Relaxed point defects in BaMg9Ag2 (I41/amd)

Each is one defect in a periodic cell, named by the atoms that it adds and removes. Nearby atoms may have rearranged, and its site needn't be the most stable one. Unless it was free, the lattice is the bulk crystal's, which may come from another functional.

One Ag vacancy (Ag7Ba4Mg36), relaxed in r2SCAN:
47
Lattice="-6.0585 -6.0585 -3.9212 0 -12.1171 0 -12.1171 -24.2341 7.8425" pbc="T T T"
Ba -6.052 -9.109 -2.98
Mg -7.561 -17.569 -2.445
Mg -7.583 -12.688 -2.425
Mg -4.571 -12.686 -2.433
Mg -4.577 -5.458 -2.435
Ag -3.069 -15.147 -1.96
Mg -6.07 -15.071 -1.033
Mg -3.645 -10.587 -0.46
Mg -8.489 -22.706 -0.442
Mg -8.458 -19.707 -0.445
Mg -3.655 -7.591 -0.444
Ag -6.059 -12.117 0
Mg -8.462 -16.643 0.444
Mg -3.659 -16.645 0.445
Mg -3.628 -13.645 0.442
Mg -8.472 -13.647 0.46
Ba -12.111 -27.253 0.974
Mg -6.047 -21.28 1.033
Mg -13.605 -30.877 1.515
Mg -13.608 -23.647 1.525
Mg -10.605 -23.637 1.525
Mg -10.589 -18.771 1.514
Ag -9.049 -21.204 1.96
Ag -3.029 -9.088 1.961
Mg -7.546 -23.665 2.433
Mg -7.54 -18.776 2.435
Mg -4.556 -18.783 2.445
Mg -4.534 -11.546 2.425
Mg -12.113 -21.209 2.944
Ba -6.065 -15.125 2.98
Mg -14.547 -28.762 3.459
Mg -9.665 -28.768 3.484
Mg -14.559 -25.76 3.475
Mg -9.678 -25.757 3.482
Ag -12.117 -30.293 3.921
Ag -12.117 -24.234 3.921
Mg -14.556 -34.828 4.36
Mg -14.569 -31.817 4.358
Mg -9.675 -22.708 4.367
Mg -9.687 -19.707 4.383
Mg -12.121 -27.259 4.898
Ag -9.088 -27.263 5.882
Mg -13.629 -36.948 6.317
Mg -13.645 -29.697 6.328
Mg -10.629 -29.709 6.328
Mg -10.626 -24.821 6.318
Ba -12.123 -33.332 6.868

One Mg vacancy (Ag8Ba4Mg35), relaxed in r2SCAN:
47
Lattice="-6.0585 -6.0585 -3.9212 0 -12.1171 0 -12.1171 -24.2341 7.8425" pbc="T T T"
Ba -6.064 -9.133 -2.96
Mg -7.389 -17.642 -2.411
Mg -7.553 -12.694 -2.433
Mg -4.553 -12.703 -2.399
Ag -8.976 -15.156 -1.988
Mg -6.042 -15.126 -0.98
Mg -8.502 -22.707 -0.452
Mg -8.487 -19.695 -0.46
Mg -3.67 -7.515 -0.515
Mg -3.555 -10.57 -0.441
Ag -6.034 -12.057 -0.005
Ag -6.078 -18.178 0.066
Mg -3.664 -16.653 0.389
Mg -8.477 -16.641 0.434
Mg -8.481 -13.629 0.432
Mg -3.601 -13.633 0.456
Ba -12.141 -27.272 0.985
Mg -6.042 -21.194 0.962
Mg -13.649 -30.868 1.519
Mg -13.626 -23.671 1.496
Mg -10.626 -23.665 1.494
Mg -10.632 -18.747 1.489
Ag -9.127 -21.203 1.945
Mg -7.559 -23.627 2.415
Mg -7.571 -18.784 2.429
Mg -4.54 -18.792 2.402
Mg -4.537 -11.494 2.394
Mg -12.123 -21.226 2.904
Ba -6.052 -15.14 2.933
Mg -9.672 -25.777 3.444
Mg -9.688 -28.777 3.471
Mg -14.592 -25.791 3.465
Mg -14.681 -28.814 3.551
Ag -12.146 -30.279 3.912
Ag -12.137 -24.287 3.882
Mg -14.55 -34.846 4.346
Mg -14.543 -31.84 4.345
Mg -9.72 -22.724 4.366
Mg -9.721 -19.712 4.359
Mg -12.148 -27.295 4.888
Ag -9.088 -27.283 5.871
Ag -15.093 -27.223 5.912
Mg -13.6 -36.93 6.318
Mg -13.632 -29.709 6.323
Mg -10.626 -29.717 6.326
Mg -10.634 -24.881 6.277
Ba -12.134 -33.296 6.865
